Relaxed point defects in FeNi3Sc2Li2O8 (C2)

Each is one defect in a periodic cell, named by the atoms that it adds and removes. Nearby atoms may have rearranged, and its site needn't be the most stable one. Unless it was free, the lattice is the bulk crystal's, which may come from another functional.

One Ni vacancy (Fe8Li16Ni23O64Sc16, net moment 20 μB), relaxed in r2SCAN+U:
127
Lattice="0.1553 0 -11.9047 5.8774 8.5875 5.9682 23.6648 17.175 11.9681" pbc="T T T"
Ni 3.11 4.282 -8.904
O 4.626 4.317 -7.452
Sc 1.585 2.133 -7.444
O 6.033 6.489 -5.937
O 9.008 6.5 -5.927
Fe 6.033 8.571 -5.937
O 4.519 4.256 -4.487
O 7.467 8.516 -4.47
Sc 7.534 6.408 -4.412
O 10.443 8.622 -4.39
Sc 10.476 10.728 -4.435
Ni 3.034 4.286 -2.98
O 5.997 6.452 -2.962
Ni 5.999 8.582 -2.96
Ni 6 4.3 -2.949
O 8.979 6.456 -2.947
Ni 8.981 8.591 -2.944
O 8.985 10.73 -2.939
O 11.954 10.727 -2.945
Ni 14.909 12.873 -2.925
O 4.53 4.324 -1.523
Sc 4.483 6.411 -1.473
Li 7.466 6.473 -1.469
O 7.501 8.619 -1.515
Li 10.43 10.745 -1.471
Sc 13.448 10.74 -1.489
O 16.433 12.912 -1.49
O 10.474 8.55 -1.436
O 13.423 12.844 -1.417
Sc 16.396 15.003 -1.448
O 5.955 6.406 0.016
O 8.941 6.5 0.03
Ni 8.93 8.582 0.016
Fe 11.91 8.603 0.032
O 8.932 10.687 0.031
O 11.91 10.675 0.032
Ni 11.91 12.868 0.032
Fe 14.903 12.929 0.045
O 17.865 14.992 0.048
O 20.845 15.087 0.054
O 4.425 4.254 1.481
Sc 7.427 6.411 1.505
O 7.408 8.542 1.506
O 10.424 8.642 1.502
Li 13.39 10.745 1.534
O 16.335 12.838 1.506
O 13.317 12.905 1.547
Sc 19.334 15.003 1.543
O 19.319 17.132 1.537
O 22.335 17.207 1.533
Sc 10.373 10.74 1.552
Li 16.373 15.07 1.553
Ni 5.91 4.3 2.981
O 5.913 6.452 2.993
O 8.879 6.461 3.013
Ni 5.912 8.582 2.992
Ni 8.884 8.588 3.009
O 8.888 10.702 3.005
O 11.866 10.727 3.009
O 14.835 10.73 3.002
Ni 14.832 12.869 2.999
O 17.836 15.044 3.033
O 20.819 15.049 3.018
Ni 17.818 17.163 3.024
Ni 20.814 17.176 3.023
O 20.81 19.289 3.027
O 23.787 19.308 3.033
Ni 17.829 12.887 3.065
O 16.274 12.904 4.375
Li 7.385 6.468 4.464
O 10.378 8.544 4.495
O 7.363 8.62 4.498
Sc 13.344 10.728 4.499
Li 10.346 10.778 4.498
O 13.362 12.841 4.519
Sc 16.347 14.929 4.532
Li 19.28 14.977 4.51
O 22.29 17.13 4.526
O 19.273 17.229 4.529
Li 22.276 19.359 4.509
O 25.272 21.425 4.558
Ni 8.858 8.594 5.981
Fe 11.832 8.635 5.984
O 8.843 10.688 5.981
O 11.832 10.785 5.984
Ni 11.832 12.88 5.984
Fe 14.885 12.93 5.99
O 20.756 15.087 6.002
O 17.787 15.246 6
Ni 20.768 17.17 6.016
Fe 23.742 17.222 6.016
O 20.766 19.275 6
O 23.742 19.372 6.016
Ni 23.742 21.466 6.016
Fe 26.705 21.517 6.018
Li 13.319 10.778 7.47
O 13.258 12.911 7.523
Sc 19.228 14.929 7.467
Li 16.295 14.977 7.489
O 19.223 17.137 7.468
O 22.197 17.207 7.546
Sc 22.235 19.308 7.508
Li 25.209 19.359 7.522
Li 28.19 23.643 7.535
O 16.169 12.845 7.559
O 25.174 21.5 7.553
Ni 17.746 12.887 8.935
O 17.738 15.044 8.967
O 20.718 15.043 8.979
Ni 17.757 17.163 8.976
Ni 20.716 17.178 8.975
O 23.698 19.308 8.998
Li 19.202 15.07 10.446
O 19.255 17.21 10.422
O 25.284 21.433 10.409
O 22.231 17.103 10.501
Li 22.202 19.441 10.482
Sc 25.137 19.387 10.506
Ni 20.684 17.181 11.956
O 23.665 19.101 11.968
O 20.699 19.275 11.956
Fe 26.567 21.518 11.978
Sc 22.193 19.387 13.43
Li 25.128 19.441 13.454
Li 28.109 23.648 13.468
O 25.178 21.492 13.593
Sc 28.041 23.583 16.411
